Relaxed structures from a DFT study of gaseous GaMe3(CO); name: carbonyltrimethylgallium

They can include metastable forms and fragments. An ion may have rearranged or come apart. Learned potentials proposed many of the starting structures.

The neutral form of GaMe3(CO) (4 C, 1 Ga, 9 H and 1 O atoms, singlet), relaxed in ωB97X-D3(BJ):
15
pbc="F F F"
Ga 0.099 0.055 -0.241
C -1.053 1.645 -0.491
H -0.836 2.106 -1.47
H -0.874 2.417 0.275
H -2.125 1.391 -0.486
C -0.441 -1.674 -1.039
H -1.532 -1.825 -1.015
H 0.04 -2.532 -0.544
H -0.135 -1.7 -2.099
C 1.953 0.289 0.412
H 2.038 1.104 1.149
H 2.61 0.552 -0.436
H 2.359 -0.631 0.861
C -0.842 -0.484 2.054
O -1.261 -0.713 3.072

The cation of GaMe3(CO) (4 C, 1 Ga, 9 H and 1 O atoms, charge +1, doublet), relaxed in ωB97X-D3(BJ):
15
pbc="F F F"
Ga 0.186 0.431 0.046
C -1.23 1.603 -0.547
H -1.059 1.895 -1.594
H -1.225 2.514 0.074
H -2.217 1.126 -0.466
C -0.384 -1.545 -1.119
H -1.475 -1.502 -1.033
H 0.164 -2.277 -0.516
H 0.063 -1.235 -2.071
C 2.039 0.073 0.457
H 2.393 0.815 1.191
H 2.649 0.169 -0.454
H 2.179 -0.933 0.875
C -0.817 -0.389 2.097
O -1.266 -0.745 3.059

The anion of GaMe3(CO) (4 C, 1 Ga, 9 H and 1 O atoms, charge -1, doublet), relaxed in ωB97X-D3(BJ):
15
pbc="F F F"
Ga -0.031 -0.084 0.164
C -1.075 1.572 -0.353
H -0.771 1.937 -1.352
H -0.911 2.393 0.368
H -2.16 1.37 -0.386
C -0.41 -1.656 -1.049
H -1.492 -1.87 -1.116
H 0.091 -2.571 -0.686
H -0.046 -1.46 -2.075
C 1.948 0.271 0.369
H 2.144 1.102 1.071
H 2.403 0.542 -0.602
H 2.477 -0.62 0.749
C -0.674 -0.711 2.091
O -1.494 -0.216 2.808

The neutral form of GaMe2(CO) (3 C, 1 Ga, 6 H and 1 O atoms, doublet), relaxed in ωB97X-D3(BJ):
11
pbc="F F F"
Ga -0.027 -0.004 0.197
C -0.27 1.774 -0.588
H -1.151 1.789 -1.234
H 0.594 2.044 -1.2
H -0.397 2.534 0.184
C 0.271 -1.777 -0.579
H -0.566 -2.057 -1.223
H 0.377 -2.536 0.197
H 1.175 -1.78 -1.192
C 0.015 0.008 2.138
O -0.02 0.005 3.298

The cation of GaMe2(CO) (3 C, 1 Ga, 6 H and 1 O atoms, charge +1, singlet), relaxed in ωB97X-D3(BJ):
11
pbc="F F F"
Ga 0.141 0.08 0.35
C -1.323 1.171 0.926
H -1.436 2.025 0.254
H -1.148 1.534 1.94
H -2.247 0.588 0.91
C 1.769 -0.914 0.18
H 2.362 -0.826 1.092
H 1.542 -1.967 0
H 2.35 -0.532 -0.663
C -0.8 -0.463 -1.99
O -1.209 -0.696 -3.002

The anion of GaMe2(CO) (3 C, 1 Ga, 6 H and 1 O atoms, charge -1, singlet), relaxed in ωB97X-D3(BJ):
11
pbc="F F F"
Ga -0.689 -0.165 0.498
C -0.446 1.624 -0.476
H -1.217 1.714 -1.251
H 0.531 1.695 -0.97
H -0.556 2.482 0.197
C 0.172 -1.6 -0.687
H -0.529 -1.869 -1.486
H 0.402 -2.515 -0.13
H 1.095 -1.244 -1.161
C 0.554 -0.035 2.153
O 0.684 -0.087 3.315
